Relaxed structures from a DFT study of Cd on Si's site in SiGe (F-43m)

They can include metastable forms and reference structures, such as a clean host or a free molecule. Learned potentials proposed many of the starting structures, and made any amorphous part.

A periodic cell (CdGe108Si107, charge -1, net moment 1 μB), relaxed in HSE06:
216
Lattice="-0.0001 0 -16.6403 16.6402 0 0.0001 0 -16.6402 0" pbc="T T T"
Ge 16.588 -16.52 -16.587
Ge 2.758 -13.867 -16.625
Ge 8.323 -13.867 -16.636
Ge 5.546 -11.091 -16.636
Ge 11.083 -11.08 -16.637
Ge 16.637 -11.092 -16.637
Ge 8.334 -8.33 -16.637
Ge 2.892 -2.828 -16.586
Ge 8.321 -2.777 -16.637
Ge 5.545 -0.016 -16.625
Si 6.933 -15.257 -15.252
Si 12.479 -15.249 -15.25
Si 4.157 -12.48 -15.252
Si 9.707 -12.478 -15.25
Si 1.387 -9.704 -15.253
Si 12.483 -9.7 -15.254
Si 9.713 -6.931 -15.253
Si 15.267 -6.916 -15.267
Si 1.429 -4.16 -15.254
Si 12.498 -4.147 -15.267
Si 9.709 -1.386 -15.253
Si 15.256 -1.345 -15.255
Si 1.355 -15.217 -15.213
Si 15.249 -12.478 -15.249
Si 6.936 -9.706 -15.25
Si 4.165 -6.935 -15.25
Si 6.935 -4.165 -15.249
Si 4.196 -1.419 -15.213
Ge 5.544 -13.87 -13.866
Ge 11.092 -13.866 -13.864
Ge 2.773 -11.09 -13.863
Ge 8.319 -11.095 -13.863
Ge 13.866 -11.088 -13.866
Ge 0 -8.313 -13.871
Ge 5.548 -8.322 -13.863
Ge 11.097 -8.317 -13.866
Ge 2.77 -5.561 -13.853
Ge 8.326 -5.547 -13.866
Ge 13.874 -5.539 -13.874
Ge 0.014 -2.76 -13.896
Ge 11.101 -2.773 -13.871
Ge 2.77 -0.004 -13.882
Ge 8.323 -0.001 -13.863
Ge 13.854 -0.003 -13.854
Ge 0.003 -13.83 -13.83
Ge 5.583 -2.77 -13.829
Si 4.153 -15.261 -12.485
Si 9.706 -15.252 -12.477
Si 15.25 -15.249 -12.479
Si 1.385 -12.456 -12.455
Si 6.931 -12.483 -12.478
Si 12.48 -12.478 -12.48
Si 4.162 -9.708 -12.477
Si 9.708 -9.706 -12.48
Si 15.254 -9.7 -12.483
Si 1.391 -6.945 -12.469
Si 6.936 -6.933 -12.48
Si 12.486 -6.928 -12.486
Si 4.165 -4.164 -12.479
Si 9.713 -4.16 -12.483
Si 15.267 -4.147 -12.498
Si 1.388 -1.385 -12.486
Si 6.958 -1.388 -12.455
Si 12.47 -1.382 -12.47
Ge 2.773 -13.867 -11.093
Ge 8.317 -13.868 -11.09
Ge 13.864 -13.866 -11.092
Ge 5.546 -11.097 -11.09
Ge 11.093 -11.093 -11.093
Ge 16.637 -11.08 -11.083
Ge 2.775 -8.328 -11.086
Ge 8.32 -8.321 -11.093
Ge 13.866 -8.317 -11.097
Ge 0 -5.543 -11.101
Ge 5.548 -5.55 -11.092
Ge 11.097 -5.547 -11.097
Ge 2.773 -2.774 -11.097
Ge 8.334 -2.777 -11.083
Ge 13.871 -2.773 -11.101
Ge 0 0 -11.097
Ge 5.547 0 -11.093
Ge 11.086 0.001 -11.086
Si 1.385 -15.254 -9.708
Si 6.929 -15.255 -9.703
Si 12.477 -15.252 -9.706
Si 4.159 -12.484 -9.703
Si 9.705 -12.481 -9.705
Si 15.25 -12.478 -9.707
Si 1.386 -9.709 -9.705
Si 6.932 -9.709 -9.705
Si 12.48 -9.706 -9.708
Si 4.162 -6.936 -9.705
Si 9.708 -6.934 -9.708
Si 15.253 -6.931 -9.713
Si 1.387 -4.16 -9.709
Si 6.936 -4.163 -9.707
Si 12.483 -4.16 -9.713
Si 4.16 -1.389 -9.708
Si 9.705 -1.387 -9.705
Si 15.253 -1.386 -9.709
Ge 5.543 -13.871 -8.314
Ge 11.09 -13.868 -8.317
Ge 16.636 -13.867 -8.322
Ge 2.773 -11.091 -8.322
Ge 8.318 -11.096 -8.317
Ge 13.863 -11.095 -8.319
Ge 5.546 -8.323 -8.317
Ge 11.093 -8.321 -8.32
Ge 16.637 -8.33 -8.334
Ge 2.773 -5.551 -8.323
Ge 8.319 -5.55 -8.319
Ge 13.866 -5.547 -8.325
Ge 5.546 -2.778 -8.322
Ge 11.083 -2.777 -8.334
Ge 16.637 -2.777 -8.321
Ge 2.769 -0.004 -8.321
Ge 8.322 0 -8.322
Ge 13.863 -0.001 -8.323
Si 1.385 -6.958 -6.958
Si 12.456 -1.388 -6.958
Si 4.153 -15.26 -6.928
Si 9.703 -15.255 -6.929
Si 15.252 -15.257 -6.933
Si 1.379 -12.47 -6.943
Si 6.929 -12.484 -6.929
Si 12.478 -12.483 -6.931
Si 4.159 -9.71 -6.929
Si 9.705 -9.709 -6.932
Si 15.25 -9.706 -6.936
Si 6.931 -6.935 -6.931
Si 12.48 -6.933 -6.936
Si 4.157 -4.161 -6.933
Si 9.707 -4.163 -6.936
Si 15.249 -4.165 -6.935
Si 1.384 -1.39 -6.933
Si 6.943 -1.394 -6.943
Ge 2.764 -13.854 -5.559
Ge 0.003 -5.584 -5.583
Ge 13.83 -2.77 -5.583
Ge 5.558 -0.01 -5.558
Ge 8.314 -13.871 -5.543
Ge 13.866 -13.87 -5.544
Ge 5.543 -11.099 -5.543
Ge 11.09 -11.097 -5.546
Ge 16.636 -11.091 -5.546
Ge 2.773 -8.32 -5.547
Ge 8.317 -8.323 -5.546
Ge 13.864 -8.322 -5.548
Ge 5.544 -5.548 -5.544
Ge 11.092 -5.55 -5.548
Ge 2.757 -2.789 -5.545
Ge 8.322 -2.778 -5.546
Ge 11.093 0 -5.547
Ge 16.625 -0.016 -5.545
Si 6.928 -15.26 -4.153
Si 12.486 -15.261 -4.153
Si 1.364 -15.238 -4.175
Si 4.153 -12.486 -4.153
Si 9.703 -12.484 -4.158
Si 15.252 -12.48 -4.157
Si 1.385 -9.706 -4.16
Si 6.929 -9.71 -4.158
Si 12.477 -9.708 -4.162
Si 4.153 -6.928 -4.153
Si 9.705 -6.936 -4.162
Si 15.25 -6.935 -4.165
Si 1.354 -4.201 -4.196
Si 6.933 -4.161 -4.157
Si 12.479 -4.164 -4.165
Si 4.173 -1.41 -4.173
Si 9.708 -1.389 -4.159
Si 15.213 -1.419 -4.196
Ge 2.887 -16.524 -2.887
Ge 16.587 -2.828 -2.892
Ge 5.559 -13.854 -2.763
Ge 11.093 -13.867 -2.773
Ge 16.625 -13.867 -2.758
Ge 2.77 -11.092 -2.769
Ge 8.322 -11.091 -2.773
Ge 13.863 -11.09 -2.773
Ge -0.001 -8.316 -2.773
Ge 5.547 -8.32 -2.773
Ge 11.086 -8.328 -2.775
Ge 8.323 -5.551 -2.772
Ge 13.853 -5.561 -2.77
Ge 2.77 -5.532 -2.77
Ge 5.545 -2.789 -2.757
Ge 11.097 -2.774 -2.773
Ge 8.321 -0.004 -2.769
Ge 13.882 -0.004 -2.77
Si 9.708 -15.254 -1.385
Si 4.175 -15.239 -1.363
Si 15.213 -15.217 -1.355
Si 1.384 -12.48 -1.384
Si 6.943 -12.47 -1.379
Si 12.456 -12.456 -1.385
Si 4.16 -9.706 -1.385
Si 9.705 -9.709 -1.386
Si 15.253 -9.704 -1.387
Si 6.958 -6.958 -1.385
Si 1.388 -6.927 -1.388
Si 12.469 -6.945 -1.391
Si 4.196 -4.201 -1.354
Si 9.709 -4.16 -1.387
Si 15.254 -4.16 -1.429
Cd 1.359 -1.415 -1.359
Si 6.933 -1.39 -1.383
Si 12.486 -1.385 -1.388
Ge 13.83 -13.83 -0.003
Ge 2.773 -8.316 0.001
Ge 13.871 -8.313 0
Ge 5.583 -5.584 -0.003
Ge 0.013 -5.518 -0.013
Ge 11.101 -5.543 0
Ge 13.897 -2.76 -0.014
Ge 11.097 0 0.001

A periodic cell (CdGe108Si107, charge -2), relaxed in HSE06:
216
Lattice="-0.0001 0 -16.6403 16.6402 0 0.0001 0 -16.6402 0" pbc="T T T"
Ge 16.574 -16.576 -16.576
Ge 2.838 -2.84 -16.576
Si 6.922 -15.264 -15.264
Si 12.482 -15.252 -15.252
Si 4.149 -12.491 -15.264
Si 9.705 -12.482 -15.254
Si 15.251 -12.484 -15.252
Si 1.386 -9.707 -15.256
Si 6.931 -9.709 -15.254
Si 12.481 -9.706 -15.254
Si 4.161 -6.931 -15.252
Si 9.707 -6.933 -15.254
Si 15.262 -6.924 -15.264
Si 6.93 -4.163 -15.252
Si 12.49 -4.151 -15.264
Si 9.706 -1.387 -15.256
Si 1.348 -15.236 -15.236
Si 1.424 -4.18 -15.235
Si 4.178 -1.425 -15.236
Si 15.234 -1.349 -15.235
Ge 5.541 -13.872 -13.872
Ge 11.093 -13.868 -13.869
Ge 2.773 -11.096 -13.869
Ge 8.317 -11.096 -13.868
Ge 13.867 -11.094 -13.868
Ge -0.001 -8.319 -13.869
Ge 5.545 -8.321 -13.868
Ge 11.095 -8.319 -13.868
Ge 8.319 -5.547 -13.868
Ge 13.871 -5.543 -13.872
Ge 0.005 -2.768 -13.891
Ge 11.095 -2.775 -13.869
Ge 2.767 -0.006 -13.891
Ge 8.317 0 -13.869
Ge 0.01 -13.842 -13.842
Ge 2.762 -5.574 -13.841
Ge 5.572 -2.764 -13.842
Ge 13.84 -0.011 -13.841
Si 4.149 -15.264 -12.492
Si 9.705 -15.254 -12.482
Si 15.251 -15.252 -12.484
Si 1.383 -12.461 -12.461
Si 6.929 -12.485 -12.485
Si 12.48 -12.482 -12.482
Si 4.16 -9.709 -12.482
Si 9.706 -9.707 -12.482
Si 15.252 -9.706 -12.482
Si 1.388 -6.954 -12.461
Si 6.932 -6.933 -12.482
Si 12.483 -6.93 -12.485
Si 4.161 -4.163 -12.484
Si 9.707 -4.161 -12.482
Si 15.263 -4.151 -12.491
Si 1.386 -1.387 -12.49
Si 6.952 -1.39 -12.461
Si 12.46 -1.385 -12.461
Ge 2.773 -13.868 -11.096
Ge 8.318 -13.868 -11.096
Ge 13.867 -13.868 -11.094
Ge 5.546 -11.096 -11.096
Ge 11.093 -11.095 -11.095
Ge 16.638 -11.084 -11.084
Ge 2.774 -8.331 -11.084
Ge 8.319 -8.32 -11.095
Ge 13.866 -8.319 -11.096
Ge -0.001 -5.546 -11.096
Ge 5.545 -5.547 -11.094
Ge 11.095 -5.547 -11.096
Ge 2.772 -2.773 -11.098
Ge 8.329 -2.776 -11.084
Ge 13.867 -2.775 -11.096
Ge 0 -0.001 -11.098
Ge 5.545 0 -11.096
Ge 11.083 0.001 -11.084
Si 1.386 -15.255 -9.708
Si 6.931 -15.254 -9.709
Si 12.481 -15.254 -9.706
Si 4.16 -12.482 -9.709
Si 9.706 -12.482 -9.708
Si 15.252 -12.482 -9.706
Si 1.386 -9.708 -9.708
Si 6.932 -9.707 -9.708
Si 12.48 -9.707 -9.707
Si 4.16 -6.933 -9.706
Si 9.706 -6.933 -9.707
Si 15.252 -6.933 -9.709
Si 1.386 -4.159 -9.707
Si 6.932 -4.161 -9.706
Si 12.481 -4.161 -9.709
Si 4.158 -1.387 -9.708
Si 9.706 -1.387 -9.708
Si 15.254 -1.387 -9.707
Ge -0.001 -13.869 -8.319
Ge 5.545 -13.868 -8.321
Ge 11.095 -13.868 -8.319
Ge 2.774 -11.084 -8.331
Ge 8.319 -11.095 -8.32
Ge 13.866 -11.096 -8.319
Ge 5.546 -8.319 -8.319
Ge 11.093 -8.32 -8.32
Ge 16.638 -8.331 -8.331
Ge 2.773 -5.547 -8.319
Ge 8.318 -5.547 -8.319
Ge 13.867 -5.546 -8.32
Ge 0 -2.773 -8.317
Ge 5.545 -2.775 -8.319
Ge 11.083 -2.776 -8.331
Ge 2.772 -0.001 -8.317
Ge 8.329 0.001 -8.331
Ge 13.867 0 -8.319
Si 1.388 -12.461 -6.954
Si 1.383 -6.954 -6.954
Si 6.952 -1.385 -6.954
Si 12.46 -1.39 -6.954
Si 4.161 -15.252 -6.931
Si 9.707 -15.254 -6.933
Si 15.263 -15.264 -6.924
Si 6.932 -12.482 -6.933
Si 12.483 -12.485 -6.93
Si 4.16 -9.706 -6.933
Si 9.706 -9.707 -6.933
Si 15.252 -9.709 -6.933
Si 6.929 -6.93 -6.93
Si 12.48 -6.933 -6.933
Si 4.149 -4.151 -6.924
Si 9.705 -4.161 -6.933
Si 15.251 -4.162 -6.931
Si 1.386 -1.387 -6.925
Ge 2.762 -13.841 -5.574
Ge 0.01 -5.573 -5.573
Ge 13.84 -2.763 -5.573
Ge 5.572 -0.011 -5.574
Ge 8.319 -13.868 -5.547
Ge 13.871 -13.872 -5.543
Ge -0.001 -11.096 -5.547
Ge 5.545 -11.094 -5.547
Ge 11.095 -11.096 -5.547
Ge 2.773 -8.319 -5.547
Ge 8.318 -8.319 -5.547
Ge 13.867 -8.32 -5.546
Ge 5.541 -5.543 -5.543
Ge 11.093 -5.546 -5.546
Ge 2.767 -2.768 -5.524
Ge 8.318 -2.775 -5.546
Ge 0.005 -0.006 -5.524
Ge 11.095 0 -5.547
Si 6.93 -15.252 -4.163
Si 12.49 -15.264 -4.151
Si 1.424 -15.235 -4.18
Si 4.161 -12.484 -4.163
Si 9.707 -12.482 -4.161
Si 15.263 -12.491 -4.151
Si 1.386 -9.707 -4.16
Si 6.932 -9.706 -4.161
Si 12.481 -9.709 -4.161
Si 4.149 -6.923 -4.151
Si 9.705 -6.933 -4.161
Si 15.251 -6.931 -4.162
Si 1.349 -4.179 -4.179
Si 6.922 -4.151 -4.151
Si 12.483 -4.162 -4.162
Si 9.706 -1.387 -4.159
Si 15.234 -1.425 -4.179
Si 4.178 -1.349 -4.179
Ge 2.838 -16.576 -2.84
Ge 0.005 -13.891 -2.768
Ge 11.095 -13.869 -2.775
Ge 5.572 -13.842 -2.763
Ge 2.772 -11.098 -2.773
Ge 8.329 -11.084 -2.776
Ge 13.867 -11.096 -2.775
Ge 0 -8.317 -2.773
Ge 5.545 -8.319 -2.775
Ge 11.083 -8.331 -2.776
Ge 13.84 -5.573 -2.763
Ge 2.767 -5.524 -2.768
Ge 8.318 -5.546 -2.775
Ge 5.523 -2.768 -2.768
Ge 11.097 -2.773 -2.773
Ge 16.574 -2.84 -2.84
Ge 8.315 -0.001 -2.773
Ge 13.889 -0.006 -2.768
Si 9.706 -15.255 -1.387
Si 4.178 -15.236 -1.425
Si 1.386 -12.49 -1.387
Si 6.952 -12.461 -1.39
Si 12.46 -12.461 -1.385
Si 4.158 -9.707 -1.387
Si 9.706 -9.708 -1.387
Si 15.254 -9.707 -1.387
Si 6.952 -6.954 -1.385
Si 12.46 -6.954 -1.39
Si 1.386 -6.925 -1.387
Si 9.706 -4.159 -1.387
Si 15.234 -4.179 -1.425
Cd 1.385 -1.388 -1.388
Si 6.923 -1.387 -1.387
Si 12.489 -1.387 -1.387
Si 15.234 -15.235 -1.349
Si 4.178 -4.179 -1.349
Ge 2.767 -13.891 -0.006
Ge 8.318 -13.869 0
Ge 13.84 -13.841 -0.011
Ge 0 -11.098 -0.002
Ge 5.545 -11.096 0
Ge 11.083 -11.084 0.001
Ge 2.772 -8.317 -0.001
Ge 8.329 -8.331 0.001
Ge 13.867 -8.319 0
Ge 5.572 -5.573 -0.011
Ge 0.005 -5.524 -0.006
Ge 11.095 -5.547 0
Ge 8.315 -2.773 -0.001
Ge 13.889 -2.768 -0.006
Ge 5.523 -0.006 -0.006
Ge 11.097 -0.001 -0.001
